Relaxed point defects in CoP3 (Im-3)

Each is one defect in a periodic cell, named by the atoms that it adds and removes. Nearby atoms may have rearranged, and its site needn't be the most stable one. Unless it was free, the lattice is the bulk crystal's, which may come from another functional.

One interstitial He atom (Co16HeP48), relaxed in r2SCAN with the lattice free:
65
Lattice="-7.6928 -7.6928 0 0 7.6928 7.6928 -7.6928 0 -7.6928" pbc="T T T"
P -11.539 -4.966 -6.522
P -11.539 -2.727 -6.522
Co -13.461 -5.768 -5.768
Co -9.617 -1.925 -5.768
P -14.215 -3.846 -4.966
P -8.863 -3.847 -4.966
P -7.693 -1.122 -5.011
P -7.693 1.122 -5.011
P -12.659 -6.522 -3.846
P -10.42 -6.522 -3.847
P -12.659 -1.17 -3.847
P -10.42 -1.17 -3.846
P -14.215 -3.847 -2.727
P -8.863 -3.846 -2.727
P -7.693 -1.119 -2.675
P -7.693 1.119 -2.675
Co -9.617 -5.768 -1.925
Co -13.461 -1.925 -1.925
Co -9.616 -1.923 -1.923
Co -5.77 -1.923 -1.923
Co -9.616 1.923 -1.923
Co -5.77 1.923 -1.923
P -11.539 -4.966 -1.17
P -11.539 -2.727 -1.17
P -12.704 0 -1.122
P -10.368 0 -1.119
P -5.018 0 -1.119
P -2.682 0 -1.122
P -8.815 -5.011 0
P -6.571 -5.011 0
P -8.812 -2.675 0
P -6.573 -2.675 0
He 0 0 0
P -8.812 2.675 0
P -6.573 2.675 0
P -8.815 5.011 0
P -6.571 5.011 0
P -12.704 0 1.122
P -10.368 0 1.119
P -5.018 0 1.119
P -2.682 0 1.122
P -3.847 2.727 1.17
P -3.846 4.966 1.17
Co -9.616 -1.923 1.923
Co -5.77 -1.923 1.923
Co -9.616 1.923 1.923
Co -5.77 1.923 1.923
Co -1.925 1.925 1.925
Co -5.768 5.768 1.925
P -7.693 -1.119 2.675
P -7.693 1.119 2.675
P -6.522 3.846 2.727
P -1.17 3.847 2.727
P -4.966 1.17 3.846
P -2.727 1.17 3.847
P -4.966 6.522 3.847
P -2.727 6.522 3.846
P -7.693 -1.122 5.011
P -7.693 1.122 5.011
P -6.522 3.847 4.966
P -1.17 3.846 4.966
Co -5.768 1.925 5.768
Co -1.925 5.768 5.768
P -3.846 2.727 6.522
P -3.847 4.966 6.522

One Co vacancy (Co15P48), relaxed in r2SCAN:
63
Lattice="-7.6903 -7.6903 0 -7.6903 0 7.6903 15.3806 15.3806 -15.3806" pbc="T T T"
P 11.539 12.632 -14.233
Co 13.458 13.458 -13.458
P 7.692 8.826 -12.637
P 4.963 6.524 -11.536
P 10.417 14.219 -11.536
P 7.681 8.806 -10.35
P 8.838 11.539 -10.439
Co 5.768 5.768 -9.612
Co 5.768 9.613 -9.613
Co 9.608 9.617 -9.615
Co 9.613 13.458 -9.613
P 3.844 4.963 -8.857
P 2.698 7.687 -8.787
P 5.022 7.697 -8.812
P 1.119 2.678 -7.689
P 1.119 5.007 -7.69
P 6.557 10.374 -7.686
P 6.572 12.702 -7.689
P 2.743 7.692 -6.554
P 5.031 7.681 -6.575
P 3.844 10.4 -6.589
P 3.841 4.978 -6.529
Co -1.925 1.918 -5.764
Co 1.923 1.923 -5.768
Co 1.919 5.77 -5.763
Co 5.768 5.768 -5.768
P 0.002 1.119 -5.012
P -1.162 3.845 -4.964
P 1.167 3.843 -4.964
P -0.003 6.594 -4.993
P -2.724 -1.177 -3.852
P -2.749 1.147 -3.842
P 2.73 6.505 -3.836
P 2.709 8.792 -3.847
P 0.001 1.119 -2.683
P -1.167 3.844 -2.727
P 1.161 3.841 -2.712
P 0.007 6.569 -2.669
Co -1.923 -1.923 -1.923
Co -1.923 1.923 -1.923
Co 1.923 5.768 -1.923
P -3.852 -2.724 -1.177
P -3.846 2.726 -1.162
P -5.006 0.004 -1.133
P -2.679 0.001 -1.118
P -6.554 -4.947 0.002
P -6.575 -2.66 -0.009
P -1.097 2.698 -0.003
P -1.122 5.022 0.007
P -5.012 0.002 1.119
P -2.683 0.001 1.119
P -3.847 2.726 1.167
Co -5.764 -1.925 1.918
Co -1.92 1.927 1.919
P -8.876 -3.836 2.73
P -6.589 -3.847 2.709
P -7.686 -1.133 2.684
P -10.402 -6.529 3.841
P -4.964 1.167 3.843
P -8.867 -3.852 4.967
P -7.689 -1.118 5.012
Co -13.453 -5.771 5.77
P -11.526 -4.96 6.505

Si in place of one P atom (Co32P95Si, charge -1), relaxed in r2SCAN:
128
Lattice="7.6903 7.6903 -7.6903 7.6903 7.6903 7.6903 7.6903 -7.6903 -7.6903" pbc="T T T"
Si 15.38 1.155 -12.715
P 12.657 -1.17 -11.543
P 12.675 1.176 -11.548
P 14.21 3.836 -10.416
P 16.55 3.836 -10.416
P 15.381 1.125 -10.349
Co 9.613 -1.922 -9.613
Co 9.613 1.922 -9.613
Co 13.449 1.924 -9.597
Co 9.612 5.768 -9.611
Co 13.459 5.764 -9.612
Co 17.303 5.763 -9.613
P 11.538 -2.724 -8.865
P 11.533 2.725 -8.856
P 11.535 4.962 -8.855
P 19.226 4.962 -8.855
P 10.365 -0.001 -8.807
P 12.705 0.001 -8.808
P 8.809 -5.019 -7.682
P 8.806 -2.677 -7.688
P 8.807 2.671 -7.692
P 14.263 2.674 -7.687
P 16.498 2.674 -7.688
P 8.807 5.012 -7.685
P 14.265 5.012 -7.686
P 16.497 5.013 -7.686
P 10.364 -0.004 -6.571
P 12.703 -0.001 -6.572
P 10.357 7.701 -6.565
P 12.706 7.69 -6.57
P 18.055 7.69 -6.57
P 20.404 7.701 -6.566
P 11.54 -2.719 -6.53
P 11.534 2.726 -6.519
P 11.536 4.964 -6.517
P 19.226 4.964 -6.517
Co 5.768 -1.926 -5.766
Co 9.613 -1.926 -5.766
Co 5.77 1.919 -5.766
Co 9.611 1.918 -5.766
Co 13.457 1.921 -5.764
Co 9.619 5.755 -5.769
Co 13.46 5.766 -5.767
Co 17.303 5.766 -5.767
P 6.518 -3.866 -4.964
P 8.861 -3.866 -4.964
P 7.691 -1.127 -5.015
P 7.691 1.114 -5.013
P 15.381 1.119 -5.011
P 6.522 3.844 -4.965
P 8.859 3.843 -4.965
P 14.211 3.845 -4.96
P 16.551 3.844 -4.96
P 7.691 6.56 -5.007
P 15.381 6.567 -5.013
P 15.38 8.803 -5.011
P 10.415 6.52 -3.851
P 10.396 8.866 -3.859
P 4.962 -1.174 -3.846
P 10.419 -1.174 -3.846
P 12.652 -1.17 -3.847
P 4.965 1.168 -3.842
P 10.416 1.168 -3.842
P 12.649 1.169 -3.84
P 12.648 6.523 -3.847
P 18.114 6.523 -3.847
P 12.642 8.858 -3.845
P 18.118 8.858 -3.846
P 7.69 -1.123 -2.676
P 7.691 1.116 -2.677
P 15.381 1.121 -2.674
P 6.522 3.846 -2.729
P 8.86 3.846 -2.729
P 14.21 3.844 -2.724
P 16.551 3.844 -2.724
P 7.691 6.58 -2.679
P 15.381 6.57 -2.676
P 15.381 8.809 -2.677
P 14.211 11.534 -2.727
P 16.551 11.534 -2.727
Co 1.923 1.921 -1.92
Co 5.772 1.923 -1.922
Co 9.61 1.922 -1.922
Co 13.459 1.921 -1.919
Co 5.768 5.769 -1.924
Co 9.613 5.769 -1.923
Co 13.458 5.768 -1.923
Co 9.624 9.615 -1.908
Co 13.458 9.612 -1.923
Co 13.458 13.458 -1.921
P 3.851 2.729 -1.175
P 11.531 2.729 -1.174
P 11.533 4.966 -1.174
P 11.538 10.415 -1.165
P 2.678 0.001 -1.112
P 5.016 -0.001 -1.115
P 10.365 -0.002 -1.115
P 12.703 0.001 -1.113
P 10.366 7.692 -1.117
P 12.706 7.69 -1.117
P 6.575 2.677 0.001
P 8.806 2.676 0.001
P 14.262 2.671 0.01
P 6.575 5.017 -0.002
P 8.806 5.017 -0.001
P 14.265 5.013 0.003
P 14.265 10.361 -0.002
P 14.264 12.702 0.004
P 10.368 7.689 1.118
P 12.707 7.687 1.119
P 3.868 2.739 1.156
P 11.511 2.74 1.157
P 11.531 4.972 1.161
P 11.538 10.416 1.172
Co 1.969 1.949 1.907
Co 5.776 1.923 1.923
Co 9.603 1.923 1.923
Co 13.41 1.949 1.907
Co 5.769 5.77 1.922
Co 9.611 5.77 1.923
Co 9.614 9.612 1.926
Co 13.454 13.446 1.919
P 6.522 3.846 2.727
P 8.858 3.846 2.727
P 7.69 6.571 2.676
P 10.419 6.521 3.845
P 10.423 8.86 3.849
P 7.69 6.571 5.015

One interstitial H atom (Co16HP48, charge -1), loosely relaxed in r2SCAN:
65
Lattice="-7.6903 -7.6903 0 -7.6903 0 -7.6903 0 -7.6903 -7.6903" pbc="T T T"
P -11.534 -12.67 -14.204
P -11.505 -10.431 -14.215
Co -13.468 -13.471 -13.452
Co -9.621 -9.573 -13.43
P -8.871 -11.539 -12.694
P -7.701 -6.579 -12.697
P -14.218 -11.551 -12.639
P -7.689 -8.815 -12.65
P -12.669 -14.223 -11.53
P -10.441 -14.222 -11.532
P -12.655 -8.868 -11.529
P -10.431 -8.861 -11.511
P -14.225 -11.545 -10.407
P -8.871 -11.542 -10.439
P -7.71 -6.585 -10.359
P -7.694 -8.821 -10.337
Co -9.631 -13.46 -9.605
Co -13.45 -9.628 -9.622
Co -9.617 -9.628 -9.6
Co -5.768 -9.627 -9.598
Co -9.633 -5.807 -9.624
Co -5.789 -5.774 -9.607
P -11.537 -10.422 -8.854
P -11.558 -12.656 -8.85
P -12.716 -7.708 -8.798
P -10.376 -7.707 -8.798
P -5.043 -7.698 -8.796
P -2.727 -7.67 -8.81
P -8.818 -12.712 -7.675
P -6.579 -12.718 -7.674
P -8.807 -10.382 -7.692
P -6.57 -10.391 -7.693
P -8.833 -5.06 -7.672
P -6.659 -5.032 -7.675
P -6.54 -2.694 -7.694
P -8.607 -2 -7.692
H -7.981 -0.72 -7.68
P -12.716 -7.707 -6.57
P -10.376 -7.704 -6.568
P -5.045 -7.696 -6.569
P -2.731 -7.669 -6.557
P -3.866 -4.973 -6.515
P -3.845 -2.739 -6.517
Co -9.617 -9.627 -5.766
Co -5.767 -9.63 -5.77
Co -5.788 -5.774 -5.762
Co -1.939 -5.772 -5.761
Co -9.631 -5.804 -5.74
Co -5.758 -1.941 -5.747
P -7.691 -8.819 -5.026
P -7.709 -6.579 -5.009
P -6.537 -3.858 -4.961
P -1.177 -3.852 -4.926
P -4.977 -6.531 -3.851
P -2.75 -6.534 -3.851
P -4.966 -1.179 -3.823
P -2.74 -1.171 -3.842
P -7.69 -8.825 -2.714
P -7.702 -6.588 -2.671
P -6.529 -3.856 -2.728
P -1.182 -3.849 -2.677
Co -5.778 -5.779 -1.913
Co -1.931 -1.887 -1.941
P -3.844 -4.973 -1.159
P -3.818 -2.736 -1.157

One interstitial H atom (Co32HP96, charge +1), loosely relaxed in r2SCAN:
129
Lattice="7.6903 7.6903 -7.6903 7.6903 7.6903 7.6903 7.6903 -7.6903 -7.6903" pbc="T T T"
Co 13.457 1.926 -13.452
P 15.33 1.11 -12.635
P 12.65 -1.168 -11.534
P 12.644 1.171 -11.526
P 14.21 3.845 -10.415
P 16.553 3.842 -10.423
P 15.381 1.116 -10.318
Co 9.615 -5.763 -9.612
Co 9.613 -1.916 -9.613
Co 9.613 1.924 -9.611
Co 13.458 1.923 -9.606
P 11.536 -2.724 -8.86
P 11.535 2.723 -8.857
P 11.539 4.961 -8.857
P 19.227 4.965 -8.86
P 10.367 0.004 -8.806
P 12.703 0 -8.805
P 8.798 -4.948 -7.744
P 8.802 -2.627 -7.688
P 8.806 2.677 -7.692
P 14.266 2.678 -7.688
P 16.501 2.676 -7.69
P 8.807 5.014 -7.689
P 14.268 5.013 -7.69
P 16.5 5.015 -7.69
H 8.694 -6.643 -6.687
P 10.367 0.001 -6.568
P 12.705 -0.002 -6.57
P 10.435 7.639 -6.578
P 12.749 7.689 -6.578
P 18.056 7.69 -6.573
P 20.393 7.689 -6.573
P 11.532 -2.73 -6.518
P 11.536 2.722 -6.52
P 11.544 4.959 -6.52
P 19.226 4.967 -6.522
Co 9.612 -1.925 -5.767
Co 9.614 1.922 -5.768
Co 13.46 1.923 -5.766
Co 5.768 5.768 -5.764
Co 9.62 5.767 -5.764
Co 13.466 5.768 -5.767
Co 17.305 5.77 -5.768
Co 9.567 9.566 -5.813
P 6.506 -3.84 -4.961
P 8.836 -3.843 -4.971
P 7.686 -1.119 -5.012
P 7.691 1.119 -5.015
P 15.381 1.118 -5.014
P 6.522 3.844 -4.962
P 8.862 3.843 -4.963
P 14.214 3.845 -4.964
P 16.553 3.846 -4.968
P 7.688 6.562 -5.002
P 15.385 6.572 -5.013
P 15.381 8.813 -5.013
P 4.961 -1.168 -3.847
P 10.422 -1.169 -3.844
P 12.653 -1.17 -3.845
P 4.962 1.17 -3.846
P 10.419 1.169 -3.843
P 12.653 1.168 -3.843
P 10.421 6.507 -3.842
P 12.655 6.52 -3.847
P 18.108 6.524 -3.848
P 10.41 8.839 -3.842
P 12.647 8.863 -3.848
P 18.105 8.863 -3.843
P 7.691 -1.118 -2.678
P 7.691 1.121 -2.677
P 15.379 1.121 -2.678
P 6.523 3.845 -2.728
P 8.861 3.843 -2.727
P 14.213 3.848 -2.73
P 16.552 3.852 -2.735
P 7.69 6.565 -2.663
P 15.38 6.576 -2.679
P 15.379 8.814 -2.676
P 14.21 11.537 -2.726
P 16.548 11.535 -2.727
Co 1.927 -1.923 -1.923
Co 5.771 -1.924 -1.924
Co 9.612 -1.924 -1.925
Co 5.769 1.923 -1.926
Co 9.612 1.921 -1.923
Co 13.458 1.927 -1.923
Co 5.767 5.767 -1.92
Co 9.613 5.765 -1.922
Co 13.457 5.771 -1.924
Co 9.614 9.612 -1.925
Co 13.456 9.613 -1.925
P 3.85 2.726 -1.185
P 11.533 2.725 -1.168
P 11.535 4.964 -1.167
P 11.539 10.417 -1.169
P 2.691 -0.003 -1.124
P 5.029 0 -1.125
P 10.368 0 -1.119
P 12.707 0.002 -1.117
P 10.37 7.687 -1.116
P 12.704 7.692 -1.119
P 6.575 2.68 -0.006
P 8.807 2.674 -0.001
P 14.256 2.692 -0.005
P 6.574 5.014 0.003
P 8.807 5.014 0.002
P 14.257 5.03 0.001
P 14.263 10.369 -0.002
P 14.265 12.708 0.003
P 3.846 2.718 1.145
P 10.364 7.691 1.119
P 12.704 7.691 1.117
P 11.533 2.727 1.17
P 11.532 4.967 1.171
P 11.536 10.417 1.168
Co 5.764 1.923 1.921
Co 9.612 1.923 1.923
Co 5.766 5.765 1.922
Co 9.611 5.768 1.921
Co 13.454 5.769 1.923
Co 9.613 9.613 1.923
Co 13.458 9.612 1.921
P 6.521 3.848 2.73
P 8.859 3.846 2.727
P 7.69 6.568 2.677
P 10.419 6.522 3.842
P 10.419 8.861 3.845
P 7.692 6.573 5.016
Co 5.769 5.77 5.769

One interstitial H atom (Co8HP24, net moment 1 μB), relaxed in r2SCAN with the lattice free:
33
Lattice="-7.7021 0.0019 0 -7.7002 -7.7173 0 -7.7021 0.0019 7.7106" pbc="T T T"
P -12.729 -7.705 1.139
P -10.391 -7.692 1.115
P -3.845 -2.709 1.139
P -11.556 -4.954 1.154
Co -9.637 -5.768 1.917
Co -13.489 -5.739 1.915
Co -9.617 -1.891 1.915
Co -5.782 -1.946 1.905
P -15.405 -6.572 2.676
P -8.918 -3.829 2.726
P -6.606 -3.845 2.71
P -7.671 -1.097 2.677
P -10.472 -6.502 3.848
P -12.615 -6.172 3.848
H -11.823 -3.191 3.848
P -12.463 -1.906 3.848
P -10.407 -1.135 3.848
P -15.405 -6.572 5.019
P -14.309 -3.843 4.985
P -8.918 -3.829 4.969
P -7.671 -1.097 5.018
Co -17.339 -5.766 5.778
Co -13.489 -5.739 5.78
Co -13.484 -1.945 5.79
Co -9.617 -1.891 5.78
P -11.556 -4.954 6.541
P -20.431 -7.703 6.556
P -18.093 -7.691 6.58
P -11.547 -2.707 6.556
P -16.532 -5.006 7.703
P -14.294 -5.003 7.703
P -16.522 -2.655 7.703
P -14.289 -2.669 7.703

One interstitial F atom (Co16FP48), relaxed in r2SCAN with the lattice free:
65
Lattice="-7.6871 -7.6871 0 0 7.6871 7.6871 -7.6871 0 -7.6871" pbc="T T T"
P -11.526 -4.96 -6.527
P -11.527 -2.724 -6.527
Co -13.442 -5.757 -5.763
Co -9.611 -1.926 -5.763
P -14.206 -3.841 -4.965
P -8.847 -3.842 -4.965
P -7.683 -1.11 -5.039
P -7.683 1.114 -5.039
P -12.644 -6.521 -3.847
P -10.408 -6.521 -3.848
P -12.644 -1.162 -3.848
P -10.408 -1.162 -3.847
P -14.206 -3.842 -2.729
P -8.847 -3.841 -2.729
P -7.683 -1.114 -2.702
P -7.683 1.118 -2.702
Co -9.611 -5.757 -1.932
Co -13.442 -1.926 -1.932
Co -9.605 -1.92 -1.926
Co -5.761 -1.92 -1.926
Co -9.605 1.924 -1.926
Co -5.761 1.924 -1.926
P -11.527 -4.96 -1.168
P -11.526 -2.724 -1.168
P -12.718 0.002 -1.115
P -10.381 0.002 -1.12
P -4.985 0.002 -1.12
P -2.647 0.002 -1.115
P -8.794 -5.034 -0.004
P -6.571 -5.034 -0.004
P -8.799 -2.696 -0.004
P -6.566 -2.696 -0.004
P -8.799 2.7 -0.004
P -6.566 2.7 -0.004
P -8.794 5.038 -0.004
P -6.571 5.038 -0.004
P -12.718 0.002 1.108
P -10.381 0.002 1.113
P -4.985 0.002 1.113
P -2.647 0.002 1.108
P -3.84 2.727 1.16
P -3.839 4.964 1.16
Co -9.605 -1.92 1.919
Co -5.761 -1.92 1.919
Co -9.605 1.924 1.919
Co -5.761 1.924 1.919
Co -1.924 1.93 1.925
Co -5.755 5.761 1.925
P -7.683 -1.114 2.695
P -7.683 1.118 2.695
P -6.519 3.845 2.722
P -1.16 3.846 2.722
P -4.957 1.166 3.84
P -2.721 1.166 3.84
P -4.957 6.525 3.84
P -2.721 6.525 3.84
P -7.683 -1.11 5.032
P -7.683 1.114 5.032
P -6.519 3.846 4.958
P -1.16 3.845 4.958
Co -5.755 1.93 5.755
Co -1.924 5.761 5.755
P -3.839 2.727 6.52
P -3.84 4.964 6.52
F -7.683 0.002 7.684

One interstitial C atom (CCo16P48), relaxed in r2SCAN with the lattice free:
65
Lattice="7.7008 7.7154 0 7.7008 0 -7.7144 -7.7008 0 -7.7144" pbc="T T T"
P 3.855 4.978 -14.279
P 3.855 2.733 -14.231
Co 1.928 1.925 -13.485
Co 5.789 5.763 -13.499
P -0.003 1.119 -12.735
P 1.167 3.839 -12.686
P 6.543 3.839 -12.686
P 7.697 6.595 -12.735
C -3.846 -0.001 -11.56
P 2.733 1.166 -11.56
P 4.976 1.166 -11.56
P 2.807 6.174 -11.56
P 4.903 6.174 -11.56
P -0.003 1.119 -10.385
P 1.167 3.839 -10.433
P 6.543 3.839 -10.433
P 7.697 6.595 -10.385
Co 1.928 1.925 -9.634
Co 5.782 1.925 -9.634
Co -1.912 1.951 -9.62
Co 1.921 5.763 -9.62
Co 5.789 5.763 -9.62
Co 9.628 5.789 -9.634
P -5.014 -0.001 -8.856
P -2.678 -0.001 -8.856
P 3.855 2.733 -8.888
P 2.681 -0.001 -8.801
P 5.029 -0.001 -8.801
P 3.855 4.978 -8.84
P -1.114 2.687 -7.695
P 1.123 2.687 -7.71
P 6.587 2.687 -7.71
P 8.824 2.687 -7.695
P -1.114 5.028 -7.71
P 1.123 5.028 -7.695
P 6.587 5.028 -7.695
P 8.824 5.028 -7.71
P -5.02 -0.001 -6.604
P -2.672 -0.001 -6.604
P 3.855 2.736 -6.565
P 2.687 -0.001 -6.549
P 5.023 -0.001 -6.549
P 3.855 4.981 -6.517
Co -1.919 1.925 -5.771
Co 1.921 1.951 -5.785
Co 5.789 1.951 -5.785
Co 1.928 5.789 -5.771
Co 5.782 5.789 -5.771
Co 9.622 5.763 -5.785
P 0.012 1.119 -5.02
P 1.167 3.875 -4.972
P 6.543 3.875 -4.972
P 7.713 6.595 -5.02
P 2.807 1.54 -3.845
P 4.903 1.54 -3.845
P 2.733 6.549 -3.845
P 4.976 6.549 -3.845
P 0.012 1.119 -2.67
P 1.167 3.875 -2.719
P 6.543 3.875 -2.719
P 7.713 6.595 -2.67
Co 1.921 1.951 -1.906
Co 5.782 5.789 -1.92
P 3.855 4.981 -1.174
P 3.855 2.736 -1.126

One interstitial O atom (Co16OP48), relaxed in r2SCAN with the lattice free:
65
Lattice="7.6956 7.7402 0 7.6956 0 -7.7147 -7.6956 0 -7.7147" pbc="T T T"
P 3.838 2.735 -14.249
P 3.838 5.004 -14.249
Co 1.921 1.85 -13.481
Co 5.769 5.802 -13.502
P 7.693 6.609 -12.751
P -0.005 1.11 -12.72
P 1.171 3.869 -12.701
P 6.521 3.869 -12.694
P 2.736 1.163 -11.558
P 4.972 1.174 -11.57
P 2.736 6.576 -11.558
P 4.972 6.564 -11.57
P 1.172 3.869 -10.464
P -0.003 1.13 -10.391
P 6.527 3.869 -10.449
P 7.691 6.629 -10.421
Co 9.617 5.889 -9.66
Co -1.927 1.937 -9.64
Co 1.927 1.944 -9.64
Co 5.774 1.936 -9.645
Co 1.927 5.795 -9.64
Co 5.774 5.803 -9.645
P 3.849 2.748 -8.888
P 3.849 4.991 -8.888
P 2.701 0.039 -8.843
P 5.033 0.004 -8.836
P 2.701 7.7 -8.843
P 5.033 7.735 -8.836
P 8.787 2.339 -7.713
P -1.128 2.699 -7.713
P 1.118 2.701 -7.713
P 6.58 2.664 -7.713
O 9.25 3.869 -7.713
P -1.128 5.04 -7.713
P 1.118 5.038 -7.713
P 6.58 5.075 -7.713
P 8.787 5.4 -7.713
P 2.701 0.039 -6.583
P 5.033 0.004 -6.59
P 2.701 7.7 -6.583
P 5.033 7.735 -6.59
P 3.849 2.748 -6.539
P 3.849 4.991 -6.539
Co -1.927 1.937 -5.787
Co 1.927 1.944 -5.786
Co 5.774 1.936 -5.781
Co 1.927 5.795 -5.786
Co 5.774 5.803 -5.781
Co 9.617 5.889 -5.766
P -0.003 1.13 -5.036
P 1.172 3.869 -4.962
P 6.527 3.869 -4.978
P 7.691 6.629 -5.005
P 2.736 1.163 -3.868
P 4.972 1.174 -3.857
P 2.736 6.576 -3.868
P 4.972 6.564 -3.857
P -0.005 1.11 -2.706
P 1.171 3.869 -2.725
P 6.521 3.869 -2.732
P 7.693 6.609 -2.676
Co 1.921 1.85 -1.946
Co 5.769 5.802 -1.925
P 3.838 2.735 -1.177
P 3.838 5.004 -1.177

One interstitial Cu atom (Co16CuP48, net moment 0.8 μB), relaxed in r2SCAN with the lattice free:
65
Lattice="-7.7009 0 7.6974 0.0051 7.6964 7.7025 -0.0051 7.6964 -7.7025" pbc="T T T"
Co -1.913 5.771 -1.949
Co -1.913 9.621 -1.949
P -4.945 7.696 -1.143
P -2.609 7.696 -1.137
P -1.115 2.667 -0.022
P -1.11 5.016 -0.024
P -1.11 10.376 -0.024
P -1.115 12.724 -0.022
P -3.844 2.728 1.146
P -3.842 4.967 1.147
P -4.994 7.696 1.101
P -2.643 7.696 1.1
P -3.842 10.425 1.147
P -3.844 12.664 1.146
Co -1.92 1.925 1.905
Co -5.765 5.77 1.905
Co -1.914 5.77 1.898
Co -5.765 9.621 1.905
Co -1.914 9.621 1.898
Co -1.92 13.467 1.905
P -7.697 6.577 2.648
P -7.697 8.814 2.648
P -6.523 3.845 2.708
P -1.16 3.847 2.708
P -6.523 11.546 2.708
P -1.16 11.545 2.708
P -4.965 1.167 3.824
P -2.723 1.17 3.83
P -4.964 6.525 3.829
P -2.725 6.525 3.823
P -4.964 8.867 3.829
P -2.725 8.867 3.823
P -4.965 14.225 3.824
P -2.723 14.222 3.83
P -6.526 3.844 4.949
P -1.16 3.847 4.948
P -6.526 11.547 4.949
P -1.16 11.545 4.948
P -7.691 6.576 4.993
P -0.007 6.574 4.975
P -7.691 8.816 4.993
P -0.007 8.818 4.975
Co -1.922 5.768 5.746
Co -1.922 9.624 5.746
Co -5.768 1.915 5.756
Co -5.769 5.77 5.752
Co -5.769 9.622 5.752
Co -5.768 13.476 5.756
P -3.84 2.725 6.51
P -3.845 4.965 6.506
P -3.845 10.427 6.506
P -3.84 12.667 6.51
P -5.019 7.696 6.558
P -2.672 7.696 6.56
P -6.584 2.664 7.686
P -6.575 5.026 7.676
P -6.575 10.366 7.676
P -6.584 12.728 7.686
P -5.006 7.696 8.796
P -2.66 7.696 8.797
Co -5.764 5.773 9.599
Co -5.764 9.619 9.599
P -7.69 6.577 10.315
P -7.69 8.815 10.315
Cu -7.21 7.696 14.828

One interstitial Al atom (AlCo16P48), relaxed in r2SCAN with the lattice free:
65
Lattice="-7.7064 -7.7064 0.0024 -0.0024 7.7064 7.7064 -7.7064 0.0024 -7.7064" pbc="T T T"
P -11.554 -2.725 -6.571
Co -13.478 -5.771 -5.778
Co -9.631 -1.927 -5.8
P -8.869 -3.853 -4.988
P -7.707 -1.123 -5.039
P -7.713 1.12 -5.032
Al -11.862 -4.156 -4.162
P -10.432 -6.564 -3.855
P -12.688 -1.162 -3.86
P -10.442 -1.175 -3.864
P -4.995 1.096 -3.851
P -8.882 -3.857 -2.742
P -14.27 -3.848 -2.732
P -7.711 -1.126 -2.696
P -7.715 1.115 -2.696
Co -9.633 -5.793 -1.932
Co -13.499 -1.925 -1.934
Co -9.634 -1.928 -1.935
Co -5.784 -1.938 -1.942
Co -9.642 1.922 -1.944
Co -5.786 1.918 -1.942
P -11.559 -4.981 -1.169
P -11.564 -2.735 -1.182
P -12.739 0 -1.13
P -10.395 -0.004 -1.133
P -5.027 -0.011 -1.131
P -2.688 -0.009 -1.131
P -8.83 -5.032 -0.007
P -6.587 -5.025 -0.014
P -8.832 -2.689 -0.011
P -6.592 -2.69 -0.016
P -8.831 2.679 -0.018
P -6.589 2.678 -0.012
P -8.83 5.019 -0.016
P -6.591 5.019 -0.013
P -12.731 -0.007 1.113
P -10.396 -0.009 1.108
P -5.029 -0.005 1.11
P -2.687 -0.006 1.108
P -11.55 2.712 1.089
P -3.861 2.727 1.164
P -3.861 4.964 1.153
Co -9.644 -1.935 1.915
Co -5.788 -1.935 1.913
Co -9.641 1.92 1.911
Co -5.787 1.92 1.913
Co -1.935 1.919 1.914
Co -5.785 5.771 1.912
P -6.611 -3.844 2.705
P -7.717 -1.124 2.672
P -7.712 1.117 2.671
P -6.536 3.845 2.72
P -1.231 3.845 2.723
P -4.979 1.171 3.838
P -2.742 1.16 3.838
P -4.977 6.475 3.838
P -2.739 6.504 3.838
P -7.716 -1.124 5.012
P -7.713 1.115 5.012
P -6.546 3.845 4.957
P -1.202 3.845 4.96
Co -5.787 1.921 5.764
Co -1.936 5.77 5.763
P -3.862 2.73 6.468
P -3.861 4.967 6.497

One interstitial Be atom (BeCo16P48), relaxed in r2SCAN with the lattice free:
65
Lattice="7.7009 7.6976 0.0118 0 7.6858 -7.705 -7.7009 7.6976 0.0118" pbc="T T T"
P -1.122 10.385 -7.668
P 1.126 10.385 -7.668
P -1.121 12.722 -7.673
P 1.124 12.722 -7.673
P -1.114 20.459 -7.679
P 1.118 20.459 -7.679
P -5.047 15.394 -6.55
P -2.727 15.381 -6.558
P 2.731 15.381 -6.558
P 5.05 15.394 -6.55
P -3.855 10.422 -6.518
P 3.858 10.422 -6.518
P -3.864 12.661 -6.509
P 3.867 12.661 -6.509
P 0.002 16.084 -6.248
Co -1.915 17.305 -5.794
Co 1.919 17.305 -5.794
Co -1.924 9.624 -5.75
Co 1.928 9.624 -5.75
Co -1.947 13.449 -5.749
Co 1.95 13.449 -5.749
Co -5.783 13.468 -5.744
Co 5.786 13.468 -5.744
P 0.002 14.246 -5.069
P 0.002 6.586 -4.984
P 0.002 8.824 -4.989
P -6.515 11.519 -4.919
P -1.175 11.544 -4.948
P 1.179 11.544 -4.948
P 6.518 11.519 -4.919
Be 0.002 17.223 -4.56
P -5.013 8.868 -3.831
P -2.753 8.882 -3.832
P 2.757 8.882 -3.832
P 5.017 8.868 -3.831
P -4.965 14.238 -3.814
P -2.722 14.233 -3.824
P 2.726 14.233 -3.824
P 4.969 14.238 -3.814
P -1.184 3.866 -2.682
P 1.188 3.866 -2.682
P 0.002 8.836 -2.654
P -1.168 11.574 -2.71
P 1.172 11.574 -2.71
P 0.002 14.37 -2.686
P 0.002 6.594 -2.646
P 0.002 16.58 -2.564
Co -1.926 5.794 -1.897
Co 1.93 5.794 -1.897
Co -1.927 9.649 -1.908
Co 1.931 9.649 -1.908
Co -5.749 9.653 -1.853
Co 5.753 9.653 -1.853
Co -1.916 13.506 -1.905
Co 1.92 13.506 -1.905
P -5.018 7.721 -1.089
P -2.677 7.718 -1.091
P 2.681 7.718 -1.091
P 5.022 7.721 -1.089
P -3.838 10.455 -1.14
P 3.842 10.455 -1.14
P -3.837 12.692 -1.136
P 3.84 12.692 -1.136
P -1.128 10.445 -0.017
P 1.132 10.445 -0.017
